Relaxed point defects in SrNb4O6 (P4/mmm)

Each is one defect in a periodic cell, named by the atoms that it adds and removes. Nearby atoms may have rearranged, and its site needn't be the most stable one. Unless it was free, the lattice is the bulk crystal's, which may come from another functional.

One interstitial Zn atom (Nb40O60Sr10Zn), relaxed in r2SCAN with the lattice free:
111
Lattice="8.3772 -4.1628 -0.0076 4.1888 8.3261 -0.0037 -0.0147 0.0001 16.2934" pbc="T T T"
Nb 6.303 -2.079 -0.006
O 8.396 -2.086 0
Nb 2.119 2.084 -0.002
O 4.215 2.078 0.004
Nb 6.307 2.088 0.012
O 8.394 2.085 0.004
Nb 10.488 2.077 0.009
O 4.204 6.249 0.016
Nb 6.303 6.244 -0.006
O 6.305 4.145 0.12
O 2.112 4.181 0.133
O 6.29 -2.079 1.93
O 2.131 2.033 1.927
O 6.305 2.007 1.947
O 10.476 2.16 1.94
O 6.317 6.292 1.923
Sr 4.213 0.007 2.042
Sr 8.392 0.001 2.018
Sr 4.211 4.17 2.013
Sr 8.417 4.161 2.023
Sr 0.013 -0.007 2.069
O 8.4 -2.044 3.838
O 2.15 0.002 3.816
O 4.214 6.21 3.842
O 4.213 -2.085 3.888
O 6.289 0.001 3.892
O 4.219 2.094 3.881
O 8.392 2.074 3.882
O 6.317 4.15 3.872
O 2.11 4.173 3.88
O 10.471 4.168 3.858
Nb 6.304 -2.085 4.04
Nb 2.119 2.093 4.021
Nb 6.309 2.073 4.043
Nb 10.489 2.096 4.037
Nb 6.311 6.236 4.019
O 0.051 0.002 5.73
Nb 2.138 0.002 5.927
Nb 4.199 -2.08 6.011
Nb 8.403 -2.071 5.972
O 4.226 0 6.042
Nb 6.311 -0.004 6.011
O 8.404 0.015 6.042
Nb 4.192 2.08 6.001
Nb 8.399 2.084 6.002
O 4.21 4.148 6.046
Nb 2.12 4.153 6.017
Nb 6.305 4.181 6.009
Nb 10.491 4.164 6.016
Nb 4.217 6.235 5.975
O 8.376 4.165 6.057
Nb 12.465 4.153 7.944
O 2.091 -0.003 8.059
O 6.309 0.011 8.149
Nb 2.139 2.094 8.13
Nb 10.447 2.074 8.147
O 6.302 4.147 8.146
O 2.103 4.159 8.148
Nb 6.308 6.227 8.122
Nb 6.26 -2.06 8.157
O 4.179 -2.033 8.163
O 8.39 -1.986 8.166
O 4.209 2.07 8.155
Nb 6.294 2.072 8.15
O 8.364 2.055 8.152
O 10.273 4.172 8.212
O 4.191 6.125 8.172
O 12.422 4.16 10.12
O 4.328 0.011 10.18
O 8.428 -0.011 10.232
O 4.196 4.158 10.242
O 8.322 4.176 10.239
Nb 4.192 -2.022 10.316
Nb 6.345 -0.016 10.311
Nb 4.212 2.043 10.303
Nb 8.38 2.075 10.284
Nb 2.124 4.139 10.299
Nb 6.268 4.189 10.301
Nb 4.186 6.249 10.349
Nb 8.385 -2.096 10.352
Zn 2.163 0.005 10.383
Nb 10.37 4.174 10.37
Nb 6.284 -2.08 12.261
Nb 2.105 2.01 12.288
Nb 6.287 2.095 12.252
Nb 10.472 2.069 12.255
Nb 6.28 6.319 12.287
O 8.385 -2.122 12.449
O 4.186 -2.035 12.431
O 6.319 0.014 12.429
O 4.205 2.052 12.42
O 8.376 2.077 12.41
O 2.102 4.132 12.372
O 6.282 4.19 12.375
O 10.441 4.152 12.472
O 4.184 6.271 12.45
O 2.102 0.002 12.873
Sr 4.229 0 14.295
Sr 8.419 -0.02 14.256
Sr 4.194 4.16 14.251
Sr 8.339 4.186 14.261
Sr 12.544 4.167 14.298
O 6.287 -2.063 14.358
O 10.474 1.989 14.366
O 6.281 2.158 14.364
O 2.104 2.31 14.379
O 6.28 6.022 14.375
O 2.101 0.001 16.185
O 4.195 -2.074 16.282
O 6.3 0.003 16.269
O 10.467 4.165 16.253

One interstitial F atom (FNb40O60Sr10, net moment 1 μB), relaxed in r2SCAN with the lattice free:
111
Lattice="8.38 -4.2126 0 4.1663 8.3778 0 0 0 16.226" pbc="T T T"
O 6.471 -2.178 1.882
O 2.102 2.032 1.861
O 6.347 2 1.918
O 10.548 2.035 1.924
O 6.301 6.105 1.932
Sr 4.072 0.141 2.007
Sr 8.258 4.187 2.019
Sr 4.149 4.269 1.998
Sr 8.26 0.085 2.139
Sr 12.435 4.111 2.141
O 2.081 -0.028 3.847
O 4.173 2.079 3.846
O 8.364 6.248 3.846
O 8.375 -2.131 3.876
O 6.274 -0.032 3.864
O 10.447 -0.042 3.855
O 8.363 2.074 3.872
O 10.446 4.149 3.864
O 6.266 4.153 3.873
O 4.174 6.258 3.87
Nb 6.287 -2.13 4.022
Nb 10.458 2.049 4.041
Nb 2.08 2.076 4.02
Nb 6.266 2.066 4.041
Nb 6.277 6.243 4.032
Nb 8.368 -2.132 5.978
Nb 2.088 -0.014 5.969
Nb 6.27 -0.032 5.976
Nb 4.166 2.071 5.97
Nb 8.355 2.062 5.984
Nb 2.077 4.171 5.975
Nb 6.263 4.165 5.982
Nb 10.449 4.159 5.977
Nb 4.167 6.263 5.979
Nb 8.352 6.254 5.971
O 4.179 -0.027 6.054
O 8.364 -0.036 6.058
O 4.17 4.165 6.06
O 8.357 4.159 6.062
O 4.163 8.36 6.054
Nb 6.278 -2.13 8.108
O 8.372 -2.132 8.108
O 2.087 -0.023 8.108
O 6.269 -0.034 8.108
Nb 2.086 2.07 8.108
O 4.177 2.071 8.108
Nb 6.268 2.062 8.108
O 8.363 2.061 8.108
Nb 10.458 2.053 8.108
O 2.076 4.168 8.108
O 6.261 4.161 8.108
O 10.448 4.151 8.108
O 4.17 6.267 8.108
Nb 6.264 6.26 8.108
O 8.354 6.258 8.108
Nb 8.368 -2.132 10.238
Nb 2.088 -0.014 10.247
O 4.179 -0.027 10.162
Nb 6.27 -0.032 10.24
O 8.364 -0.036 10.158
Nb 4.166 2.071 10.246
Nb 8.355 2.062 10.232
Nb 2.077 4.171 10.241
O 4.17 4.165 10.156
Nb 6.263 4.165 10.234
O 8.357 4.159 10.154
Nb 10.449 4.159 10.239
Nb 4.167 6.263 10.236
Nb 8.352 6.254 10.245
O 4.163 8.36 10.162
Nb 6.287 -2.13 12.194
Nb 10.458 2.049 12.175
Nb 2.08 2.076 12.195
Nb 6.266 2.066 12.175
Nb 6.277 6.243 12.184
O 8.375 -2.131 12.34
O 8.363 2.074 12.344
O 6.266 4.153 12.343
O 4.174 6.258 12.346
O 2.081 -0.028 12.369
O 6.274 -0.032 12.352
O 10.447 -0.042 12.361
O 4.173 2.079 12.37
O 10.446 4.149 12.352
O 8.364 6.248 12.37
Sr 8.26 0.085 14.077
Sr 12.435 4.111 14.075
Sr 4.072 0.141 14.209
Sr 8.258 4.187 14.197
Sr 4.149 4.269 14.218
O 6.471 -2.178 14.334
O 6.347 2 14.298
O 10.548 2.035 14.291
O 6.301 6.105 14.284
O 2.102 2.032 14.355
Nb 6.164 -2.002 16.221
O 8.464 -1.094 16.221
O 2.69 -0.334 16.221
O 5.909 -0.063 16.221
F 0.48 0.777 16.221
Nb 6.13 2.104 16.221
O 8.456 2.06 16.221
O 4.177 2.197 16.221
Nb 10.394 2.185 16.221
Nb 1.865 2.407 16.221
O 6.261 4.113 16.221
O 10.487 4.098 16.221
O 2.408 4.275 16.221
O 8.452 5.887 16.221
Nb 6.262 6.276 16.221
O 4.298 6.364 16.221
